Relaxed structures: P-3m1 CaMg2N2(0001) on P63mc CuI(10-10)

8 cells of CaMg2N2(0001) on 3 of CuI(10-10), with [11-20] along [0001]; the film is strained by +3.6% and −1.2% in the plane and −0.6% along its normal. The learned potential PET-MAD placed the film on the substrate, for up to three pairs of terminations. DFT then relaxed up to 6 Å on each side of the interface, with the rest of the substrate held and the rest of the film rigid, and the same atoms of each slab alone.

The interface (24 Ca, 30 Cu, 30 I, 48 Mg and 48 N atoms), relaxed in r2SCAN+rVV10:
180
Lattice="0 6.9639 0 -12.6477 0 0 0 0 48" pbc="T T F"
I -8.581 4.54 6.595
I -4.365 4.54 6.595
I -0.149 4.54 6.595
I -11.005 1.147 7.858
I -6.789 1.147 7.858
I -2.573 1.147 7.858
Cu -10.685 3.825 7.87
Cu -6.469 3.825 7.87
Cu -2.253 3.825 7.87
Cu -8.959 6.647 7.918
Cu -4.743 6.647 7.918
Cu -0.527 6.647 7.918
Cu -10.466 0.07 10.133
Cu -6.25 0.07 10.133
Cu -2.034 0.07 10.133
I -10.545 4.436 10.38
I -6.33 4.436 10.38
I -2.114 4.436 10.38
I -8.432 0.901 11.542
I -4.216 0.901 11.542
I 0 0.901 11.542
Cu -8.432 3.484 11.542
Cu -4.216 3.484 11.542
Cu 0 3.484 11.542
Cu -8.432 0.002 13.976
Cu -4.216 0.002 13.976
Cu 0 0.002 13.976
I -8.432 4.383 13.976
I -4.216 4.383 13.976
I 0 4.383 13.976
I -10.54 0.901 15.193
I -6.324 0.901 15.193
I -2.108 0.901 15.193
Cu -10.54 3.484 15.193
Cu -6.324 3.484 15.193
Cu -2.108 3.484 15.193
Cu -10.54 0.002 17.627
Cu -6.324 0.002 17.627
Cu -2.108 0.002 17.627
I -10.54 4.383 17.627
I -6.324 4.383 17.627
I -2.108 4.383 17.627
I -4.217 0.948 18.732
Cu -0.01 3.408 18.699
I -12.643 0.87 18.806
I -8.433 0.909 18.834
Cu -8.405 3.49 18.89
Cu -4.212 3.537 18.922
Cu -4.27 6.914 21.085
I -12.496 4.401 21.178
Cu -8.442 0.055 21.315
I -8.49 4.452 21.343
Cu -12.568 6.95 21.269
I -4.376 4.385 21.362
Cu -2.128 3.413 21.819
I -2.137 0.899 22.213
I -6.25 0.967 22.363
I -10.567 1.092 22.394
Cu -7.291 4.353 23.529
Cu -0.629 4.364 23.556
Mg -3.01 4.392 24.95
Mg -2.811 0.91 25.035
Mg -5.916 2.518 25.01
Mg -9.348 4.392 25.04
Mg -5.924 6.272 24.985
Mg -9.152 0.908 25.07
Mg -12.179 2.505 25.08
Mg -12.183 6.29 25.065
N -7.02 4.393 25.352
N -0.734 4.399 25.36
N -3.878 2.641 25.713
N -3.882 6.144 25.706
N -7.041 0.911 25.839
N -0.68 0.914 25.8
N -10.192 2.649 25.813
N -10.197 6.138 25.797
Ca -8.07 2.62 27.236
Ca -1.762 2.621 27.225
Ca -8.064 6.165 27.235
Ca -1.759 6.164 27.221
Ca -11.194 0.911 27.339
Ca -4.911 0.908 27.27
Ca -11.141 4.395 27.337
Ca -4.853 4.397 27.252
N -2.705 4.394 28.847
N -9.031 0.911 28.895
N -2.705 0.912 28.869
N -12.191 2.665 28.89
N -5.869 2.666 28.876
N -9.03 4.395 28.875
N -12.19 6.123 28.89
N -5.869 6.122 28.876
Mg -6.952 0.912 29.415
Mg -0.633 0.912 29.418
Mg -10.099 2.651 29.442
Mg -3.789 2.653 29.419
Mg -6.951 4.393 29.428
Mg -0.634 4.394 29.428
Mg -10.098 6.137 29.444
Mg -3.788 6.135 29.421
Mg -9.017 0.912 31.109
Mg -2.694 0.912 31.109
Mg -12.179 2.653 31.109
Mg -5.855 2.653 31.109
Mg -9.017 4.394 31.109
Mg -2.694 4.394 31.109
Mg -12.179 6.135 31.109
Mg -5.855 6.135 31.109
N -6.939 0.912 31.663
N -0.615 0.912 31.663
N -10.101 2.653 31.663
N -3.777 2.653 31.663
N -6.939 4.394 31.663
N -0.615 4.394 31.663
N -10.101 6.135 31.663
N -3.777 6.135 31.663
Ca -11.136 0.911 33.272
Ca -4.812 0.911 33.272
Ca -7.974 2.652 33.272
Ca -1.65 2.652 33.272
Ca -11.136 4.393 33.272
Ca -4.812 4.393 33.272
Ca -7.974 6.134 33.272
Ca -1.65 6.134 33.272
N -9.007 0.912 34.88
N -2.683 0.912 34.88
N -12.169 2.653 34.88
N -5.845 2.653 34.88
N -9.007 4.394 34.88
N -2.683 4.394 34.88
N -12.169 6.135 34.88
N -5.845 6.135 34.88
Mg -6.928 0.911 35.435
Mg -0.605 0.911 35.435
Mg -10.09 2.652 35.435
Mg -3.767 2.652 35.435
Mg -6.928 4.393 35.435
Mg -0.605 4.393 35.435
Mg -10.09 6.134 35.435
Mg -3.767 6.134 35.435
Mg -8.993 0.911 37.108
Mg -2.669 0.911 37.108
Mg -12.155 2.652 37.108
Mg -5.831 2.652 37.108
Mg -8.993 4.393 37.108
Mg -2.669 4.393 37.108
Mg -12.155 6.134 37.108
Mg -5.831 6.134 37.108
N -6.915 0.911 37.648
N -0.591 0.911 37.648
N -10.077 2.652 37.648
N -3.753 2.652 37.648
N -6.915 4.393 37.648
N -0.591 4.393 37.648
N -10.077 6.134 37.648
N -3.753 6.134 37.648
Ca -11.059 0.912 39.267
Ca -4.735 0.912 39.267
Ca -7.897 2.653 39.267
Ca -1.573 2.653 39.267
Ca -11.059 4.394 39.267
Ca -4.735 4.394 39.267
Ca -7.897 6.135 39.267
Ca -1.573 6.135 39.267
N -8.902 0.908 40.862
N -2.578 0.908 40.862
N -12.064 2.649 40.862
N -5.74 2.649 40.862
N -8.902 4.39 40.862
N -2.578 4.39 40.862
N -12.064 6.131 40.862
N -5.74 6.131 40.862
Mg -6.806 0.908 41.443
Mg -0.482 0.908 41.443
Mg -9.968 2.649 41.443
Mg -3.644 2.649 41.443
Mg -6.806 4.39 41.443
Mg -0.482 4.39 41.443
Mg -9.968 6.131 41.443
Mg -3.644 6.131 41.443

The strained slab of P-3m1 CaMg2N2(0001) alone (24 Ca, 48 Mg and 48 N atoms), relaxed in r2SCAN+rVV10:
120
Lattice="0 6.9639 0 -12.6477 0 0 0 0 30.24" pbc="T T F"
Mg -9.13 0.918 6.941
Mg -2.807 0.918 6.941
Mg -12.292 2.659 6.941
Mg -5.968 2.659 6.941
Mg -9.13 4.4 6.941
Mg -2.807 4.4 6.941
Mg -12.292 6.141 6.941
Mg -5.968 6.141 6.941
N -7.031 0.918 7.533
N -0.707 0.918 7.533
N -10.193 2.659 7.533
N -3.869 2.659 7.533
N -7.031 4.4 7.533
N -0.707 4.4 7.533
N -10.193 6.141 7.533
N -3.869 6.141 7.533
Ca -11.196 0.917 9.117
Ca -4.872 0.917 9.117
Ca -8.034 2.659 9.117
Ca -1.71 2.659 9.117
Ca -11.196 4.399 9.117
Ca -4.872 4.399 9.117
Ca -8.034 6.14 9.117
Ca -1.71 6.14 9.117
N -9.02 0.917 10.725
N -2.696 0.917 10.725
N -12.181 2.658 10.725
N -5.858 2.658 10.725
N -9.02 4.399 10.725
N -2.696 4.399 10.725
N -12.181 6.14 10.725
N -5.858 6.14 10.725
Mg -6.938 0.917 11.279
Mg -0.614 0.917 11.279
Mg -10.1 2.658 11.279
Mg -3.776 2.658 11.279
Mg -6.938 4.399 11.279
Mg -0.614 4.399 11.279
Mg -10.1 6.14 11.279
Mg -3.776 6.14 11.279
Mg -9.005 0.917 12.958
Mg -2.682 0.917 12.958
Mg -12.167 2.658 12.958
Mg -5.843 2.658 12.958
Mg -9.005 4.399 12.958
Mg -2.682 4.399 12.958
Mg -12.167 6.14 12.958
Mg -5.843 6.14 12.958
N -6.927 0.917 13.512
N -0.603 0.917 13.512
N -10.089 2.658 13.512
N -3.765 2.658 13.512
N -6.927 4.399 13.512
N -0.603 4.399 13.512
N -10.089 6.14 13.512
N -3.765 6.14 13.512
Ca -11.124 0.917 15.121
Ca -4.8 0.917 15.121
Ca -7.962 2.658 15.121
Ca -1.638 2.658 15.121
Ca -11.124 4.399 15.121
Ca -4.8 4.399 15.121
Ca -7.962 6.14 15.121
Ca -1.638 6.14 15.121
N -8.995 0.917 16.728
N -2.671 0.917 16.728
N -12.157 2.658 16.728
N -5.833 2.658 16.728
N -8.995 4.399 16.728
N -2.671 4.399 16.728
N -12.157 6.14 16.728
N -5.833 6.14 16.728
Mg -6.917 0.917 17.284
Mg -0.593 0.917 17.284
Mg -10.079 2.658 17.284
Mg -3.755 2.658 17.284
Mg -6.917 4.399 17.284
Mg -0.593 4.399 17.284
Mg -10.079 6.14 17.284
Mg -3.755 6.14 17.284
Mg -8.981 0.916 18.956
Mg -2.657 0.916 18.956
Mg -12.143 2.657 18.956
Mg -5.819 2.657 18.956
Mg -8.981 4.399 18.956
Mg -2.657 4.399 18.956
Mg -12.143 6.139 18.956
Mg -5.819 6.139 18.956
N -6.903 0.916 19.497
N -0.579 0.916 19.497
N -10.065 2.657 19.497
N -3.741 2.657 19.497
N -6.903 4.398 19.497
N -0.579 4.398 19.497
N -10.065 6.139 19.497
N -3.741 6.139 19.497
Ca -11.047 0.917 21.116
Ca -4.723 0.917 21.116
Ca -7.885 2.658 21.116
Ca -1.561 2.658 21.116
Ca -11.047 4.399 21.116
Ca -4.723 4.399 21.116
Ca -7.885 6.14 21.116
Ca -1.561 6.14 21.116
N -8.89 0.913 22.711
N -2.566 0.913 22.711
N -12.052 2.654 22.711
N -5.728 2.654 22.711
N -8.89 4.395 22.711
N -2.566 4.395 22.711
N -12.052 6.136 22.711
N -5.728 6.136 22.711
Mg -6.794 0.913 23.292
Mg -0.471 0.913 23.292
Mg -9.956 2.654 23.292
Mg -3.633 2.654 23.292
Mg -6.794 4.395 23.292
Mg -0.471 4.395 23.292
Mg -9.956 6.136 23.292
Mg -3.633 6.136 23.292
